Relaxed structures: amorphous Co63Ta19Ni18

A learned potential made each cell by melting and quenching, and DFT then relaxed it at 0 K.

A cell of the glass, with its volume free (63 Co, 18 Ni and 19 Ta atoms), relaxed in r2SCAN:
100
Lattice="10.6505 0 0 0 10.6505 0 0 0 10.6505" pbc="T T T"
Co 9.955 5.371 0.095
Ni 1.518 2.013 0.158
Co 5.761 3.567 0.198
Ta 0.282 7.704 0.263
Ta 5.66 6.494 0.434
Ni 3.096 7.566 0.462
Ni 4.506 9.621 0.45
Ni 5.613 1.201 0.568
Co 3.489 5.179 0.745
Co 6.799 8.645 0.99
Co 3.583 2.919 1.179
Co 1.304 4.092 1.193
Ta 9.657 3.017 1.273
Co 7.735 5.163 1.262
Ni 3.255 0.667 1.576
Ta 8.146 0.331 1.682
Co 8.695 7.329 1.677
Ni 10.088 9.488 1.694
Co 7.195 2.727 1.862
Co 1.638 6.312 2.006
Co 2.005 8.954 2.097
Co 5.461 4.582 2.217
Ta 0.798 0.831 2.399
Co 4.719 8.341 2.37
Co 5.801 10.392 2.401
Co 10.099 5.362 2.46
Co 3.915 6.377 2.789
Ta 5.043 2.146 3.084
Ta 2.845 4.215 3.243
Ta 6.604 6.82 3.211
Ni 0.544 3.348 3.393
Co 7.663 4.367 3.426
Ta 0.07 7.888 3.405
Co 7.992 8.911 3.424
Co 8.938 2.15 3.488
Ta 3.593 10.136 3.684
Co 2.626 1.786 3.914
Ni 9.584 10.505 4.018
Co 7.162 0.64 4.14
Ni 8.866 6.451 4.163
Co 2.483 7.712 4.194
Co 5.337 4.913 4.518
Ni 1.279 9.937 4.526
Co 0.815 5.715 4.58
Co 5.924 9.378 4.649
Ni 0.33 1.562 4.895
Co 4.762 7.434 4.9
Co 6.921 2.805 4.987
Ta 9.546 3.956 5.23
Co 4.078 3.256 5.344
Co 3.188 5.733 5.316
Ni 4.78 0.974 5.366
Co 9.437 8.559 5.462
Co 7.371 5.171 5.668
Co 7.317 7.516 5.745
Co 8.77 1.407 5.788
Ta 1.691 3.64 5.903
Co 3.552 9.354 5.956
Co 7.727 9.948 6.223
Co 9.721 6.383 6.349
Ta 2.314 0.854 6.375
Ta 1.057 8.171 6.428
Co 10.45 10.451 6.495
Co 5.853 3.754 6.847
Co 5.472 6.189 6.777
Co 6.577 1.188 6.856
Co 5.696 8.756 6.966
Co 10.515 2.278 7.144
Ni 1.395 5.838 7.137
Co 3.436 7.35 7.091
Ni 8.126 3.162 7.371
Co 3.599 4.696 7.439
Co 4.045 2.354 7.46
Co 4.613 0.06 7.643
Co 7.888 5.937 7.792
Ni 10.108 4.557 7.948
Co 8.482 8.408 7.897
Co 2.321 9.751 8.08
Ta 8.919 0.616 8.354
Co 1.853 2.977 8.358
Co 10.217 6.846 8.591
Co 0.943 0.84 8.749
Co 5.759 4.902 8.806
Co 6.238 7.412 8.773
Ni 0.005 9.263 8.763
Co 6.012 2.176 8.881
Co 1.898 7.635 8.977
Co 4.133 8.68 9.059
Co 3.967 6.299 9.162
Ta 6.402 10.112 9.363
Co 10.188 2.751 9.453
Co 3.801 3.681 9.53
Ta 3.547 0.98 9.619
Ta 1.547 5.204 9.6
Ta 8.009 4.228 9.669
Ni 8.171 6.955 10.063
Co 7.861 1.747 10.321
Ni 8.726 9.343 10.281
Co 10.187 0.586 10.634
Co 1.727 9.946 10.616

A cell of the glass, with its volume free (63 Co, 18 Ni and 19 Ta atoms), relaxed in r2SCAN:
100
Lattice="10.6589 0 0 0 10.6589 0 0 0 10.6589" pbc="T T T"
Co 5.652 9.529 0.019
Ni 0.929 0.802 0.192
Co 7.471 5.498 0.236
Ni 10.236 8.629 0.244
Co 9.363 4.197 0.361
Co 1.581 7.422 0.368
Co 3.516 6.099 0.545
Co 8.063 10.279 0.618
Ni 4.654 2.36 0.729
Co 7.106 3.011 0.653
Co 5.567 7.153 0.731
Co 5.433 4.669 0.916
Ta 9.287 1.741 1.052
Ni 2.195 9.7 1.229
Co 0.782 3.021 1.449
Co 6.455 1.014 1.706
Co 2.535 1.481 1.732
Co 4.36 0.134 1.92
Ta 9.761 6.25 1.876
Co 10.431 10.3 1.879
Ta 3.181 3.859 2.085
Co 3.684 8.039 2.092
Ni 8.837 8.567 2.259
Co 7.402 4.498 2.448
Ta 6.212 9.069 2.437
Co 1.909 5.956 2.48
Ni 7.229 6.782 2.677
Co 9.783 3.89 2.767
Ni 4.698 5.891 2.804
Co 8.303 0.073 2.975
Ta 1.026 8.317 2.979
Co 7.884 2.354 3.129
Ni 5.481 3.183 3.06
Co 1.538 0.327 3.369
Co 10.179 1.452 3.457
Ni 3.612 1.661 3.92
Co 1.319 2.938 3.908
Co 3.912 9.686 3.905
Ni 9.439 7.446 4.245
Ta 6.049 0.809 4.32
Ni 8.447 5.328 4.401
Ta 0.465 5.448 4.449
Co 5.544 7.618 4.358
Ni 10.186 9.837 4.367
Co 7.601 9.15 4.517
Co 3.126 4.473 4.634
Ta 3.102 7.116 4.608
Co 5.755 5.256 4.83
Co 9.536 3.119 4.931
Co 7.21 3.284 5.095
Co 8.475 0.99 5.262
Co 4.985 3.03 5.539
Ta 2.103 10 5.514
Ni 0.776 7.828 5.563
Co 0.226 1.174 5.775
Ta 2.602 2.394 6.149
Ni 4.495 0.712 6.233
Ta 7.271 7.037 6.19
Ni 9.187 8.809 6.209
Ta 4.787 8.902 6.329
Co 0.476 3.805 6.406
Co 2.023 5.647 6.565
Co 9.818 6.425 6.554
Co 6.999 10.02 6.609
Co 8.623 4.492 6.651
Co 4.566 6.402 6.687
Co 6.419 4.595 7.09
Co 2.663 8.014 7.159
Ta 6.683 1.896 7.26
Co 9.131 0.198 7.408
Co 9.401 2.462 7.409
Ni 0.496 9.56 7.404
Co 4.106 4.189 7.481
Co 2.961 10.344 7.871
Ta 1.109 1.207 8.234
Co 1.922 3.791 8.316
Co 10.253 4.785 8.385
Ni 8.039 6.241 8.449
Co 6.264 8.171 8.372
Co 5.205 10.412 8.381
Co 3.997 1.964 8.496
Ta 0.721 7.229 8.467
Co 9.076 8.422 8.451
Ni 2.962 6.085 8.754
Co 8.088 3.956 9.018
Co 7.496 10.131 8.972
Ta 5.587 5.924 9.09
Co 5.87 3.329 9.312
Co 8.225 1.677 9.394
Ta 3.716 8.342 9.543
Co 10.508 2.736 9.641
Co 1.48 9.492 9.592
Co 9.834 10.583 9.598
Co 3.778 4.174 9.904
Co 6.066 1.092 10.013
Co 9.784 6.381 10.086
Co 3.491 0.354 10.218
Co 2.344 2.514 10.26
Ta 1.241 4.935 10.56
Ta 7.791 7.906 10.618

A cell of the glass, with its volume free (63 Co, 18 Ni and 19 Ta atoms), relaxed in r2SCAN:
100
Lattice="10.6581 0 0 0 10.6581 0 0 0 10.6581" pbc="T T T"
Co 5.901 0.41 0.052
Co 8.174 1.449 0.271
Co 4.143 1.874 0.478
Ni 0.38 7.215 0.639
Co 9.782 10.438 0.59
Ni 1.347 0.975 0.831
Co 10.426 2.753 0.888
Ni 2.251 3.256 0.888
Co 4.553 4.261 0.951
Ta 6.749 5.832 1.133
Co 8.279 3.832 1.22
Co 4.253 6.677 1.151
Co 1.315 9.314 1.346
Ta 8.633 8.215 1.398
Co 6.029 8.581 1.387
Co 0.645 4.945 1.582
Co 3.656 8.98 1.766
Co 7.545 10.425 1.87
Ni 5.102 0.223 2.248
Co 2.148 7.05 2.201
Co 9.21 5.991 2.289
Ta 6.557 2.555 2.399
Ni 9.017 1.616 2.502
Co 2.777 0.5 2.649
Co 4.134 2.649 2.657
Ni 1.137 2.27 2.946
Co 10.637 7.776 2.918
Ta 2.782 4.735 3.032
Co 5.221 5.208 3.038
Ta 10.493 10.37 3.077
Ta 9.735 3.788 3.301
Co 4.38 7.462 3.438
Co 7.455 4.715 3.526
Co 6.928 7.03 3.475
Ni 1.951 8.995 3.653
Co 6.044 9.181 3.743
Co 0.645 5.788 4.046
Co 8.681 8.759 3.969
Ta 7.741 0.36 4.305
Co 5.29 1.249 4.398
Co 3.932 9.93 4.393
Co 2.993 2.332 4.619
Co 9.035 6.516 4.648
Ni 1.467 0.464 4.896
Co 10.041 1.725 4.861
Co 2.6 7.054 4.94
Co 7.714 2.777 4.992
Co 0.989 3.593 5.001
Ta 5.142 3.657 5.026
Ni 0.25 7.977 5.217
Co 4.969 6.183 5.294
Co 9.562 4.403 5.731
Co 2.787 4.866 5.663
Ni 7.141 7.992 5.717
Ta 9.851 9.961 6.025
Ta 7.226 5.329 6.08
Ni 2.185 9.14 6.093
Ni 6.072 10.248 6.057
Co 0.682 6.051 6.483
Ta 4.58 8.354 6.524
Ta 3.7 0.595 6.563
Co 1.732 2.217 6.597
Co 8.157 0.937 6.653
Co 5.988 1.939 6.732
Co 3.699 3.121 7.114
Ta 10.165 2.292 7.369
Ni 7.876 3.226 7.429
Ta 9.02 7.161 7.396
Co 1.092 0.212 7.502
Co 4.067 5.663 7.562
Ni 0.489 8.554 7.73
Co 5.67 4.059 7.843
Co 6.13 6.885 7.77
Co 2.479 7.229 7.758
Co 7.42 9.168 7.813
Ni 1.817 4.473 7.882
Co 9.859 4.778 7.969
Co 2.876 9.501 8.395
Ni 5.316 10.162 8.381
Co 9.422 10.358 8.499
Co 7.267 1.096 8.781
Co 4.834 1.695 8.813
Ni 7.573 5.201 8.756
Co 0.569 6.506 8.951
Ta 2.234 1.781 9.124
Co 3.764 3.798 9.417
Co 10.448 1.391 9.639
Co 8.936 3.228 9.579
Co 9.615 8.309 9.625
Co 5.291 5.663 9.69
Co 0.924 9.88 9.743
Co 0.627 3.858 9.759
Co 7.354 7.369 9.784
Ta 4.9 8.188 9.771
Ta 6.405 3.242 10.108
Co 7.613 9.695 10.123
Ni 2.441 8.059 10.314
Ta 2.466 5.608 10.415
Ta 9.366 5.644 10.41
Co 3.385 10.416 10.543

A cell of the glass, with its volume free (63 Co, 18 Ni and 19 Ta atoms), relaxed in r2SCAN:
100
Lattice="10.6615 0 0 0 10.6615 0 0 0 10.6615" pbc="T T T"
Co 8.752 5.166 0.091
Co 6.001 5.461 0.106
Co 7.415 7.254 0.187
Ni 6.702 9.802 0.216
Co 3.02 9.502 0.487
Ta 2.103 2.568 0.63
Co 4.812 3.252 0.6
Ni 10.039 3.076 0.844
Co 8.483 0.898 0.904
Ta 3.484 5.337 0.997
Ta 7.288 3.328 1.137
Co 9.853 7.294 1.127
Ta 4.399 0.942 1.244
Co 1.57 0.299 1.486
Co 1.198 8.631 1.923
Co 10.073 10.032 1.866
Co 1.292 6.368 2.01
Co 3.33 7.701 2.011
Co 5.098 9.327 2.023
Co 5.589 7.083 2.066
Ta 7.849 8.746 2.207
Ni 6.686 0.54 2.338
Co 7.813 6.061 2.261
Co 9.766 4.881 2.422
Co 1.341 4.044 2.51
Co 5.622 4.875 2.452
Co 3.668 3.531 2.783
Ta 10.646 1.802 2.893
Co 8.297 2.237 3.097
Co 5.709 2.63 3.123
Co 2.867 9.78 3.244
Ni 2.43 1.628 3.341
Co 10.133 7.691 3.381
Co 3.248 5.816 3.602
Ni 4.663 0.533 3.717
Co 8.752 10.589 3.784
Co 1.939 7.699 4.012
Co 0.655 5.767 4.134
Ni 4.415 8.075 4.149
Co 6.401 9.417 4.104
Ta 7.449 4.208 4.196
Co 6.558 6.799 4.213
Ta 0.512 9.961 4.36
Co 10.095 3.734 4.569
Co 8.987 6.007 4.675
Ni 4.943 4.701 4.771
Co 8.444 8.34 4.787
Ta 6.738 1.163 4.972
Ta 2.124 3.765 4.99
Co 4.289 2.415 5.201
Co 2.905 0.494 5.381
Co 0.817 1.577 5.414
Co 9.142 1.774 5.483
Co 0.226 7.928 5.839
Co 4.874 9.97 5.805
Ni 2.253 6.155 6.011
Co 4.593 6.694 6.121
Co 6.525 8.217 6.247
Ta 2.753 8.598 6.191
Co 6.266 3.389 6.294
Ni 0.022 5.404 6.29
Co 6.662 5.695 6.421
Ta 8.714 10.062 6.53
Ni 8.5 4.158 6.658
Co 10.609 3.16 6.94
Ni 1.124 10.281 6.929
Co 3.978 4.332 7.004
Ta 8.883 6.921 7.019
Co 5.045 1.737 7.313
Co 7.6 1.83 7.387
Ta 2.363 2.155 7.451
Ni 6.327 10.453 7.579
Co 3.58 10.629 7.692
Co 1.664 4.641 7.778
Co 10.261 1.106 7.91
Ni 4.735 8.474 7.854
Co 0.874 7.056 8.054
Co 10.257 9.144 8.334
Co 5.505 6.229 8.436
Co 3.137 6.444 8.45
Ni 10.006 4.964 8.502
Ta 7.252 8.497 8.736
Co 7.657 5.553 8.789
Ni 2.441 8.86 8.776
Ta 5.855 3.665 8.891
Ni 8.308 0.21 9.083
Co 0.71 2.887 9.247
Ta 8.787 2.873 9.286
Co 3.978 1.829 9.465
Ni 3.203 4.103 9.454
Co 9.615 7.148 9.505
Co 2.027 0.462 9.554
Ni 4.769 10.22 9.621
Co 6.457 1.48 10.062
Co 10.456 0.836 10.328
Ta 4.703 7.799 10.335
Co 0.659 9.221 10.417
Co 1.98 7.271 10.493
Ta 0.662 5.111 10.582
Co 9.017 9.233 10.554
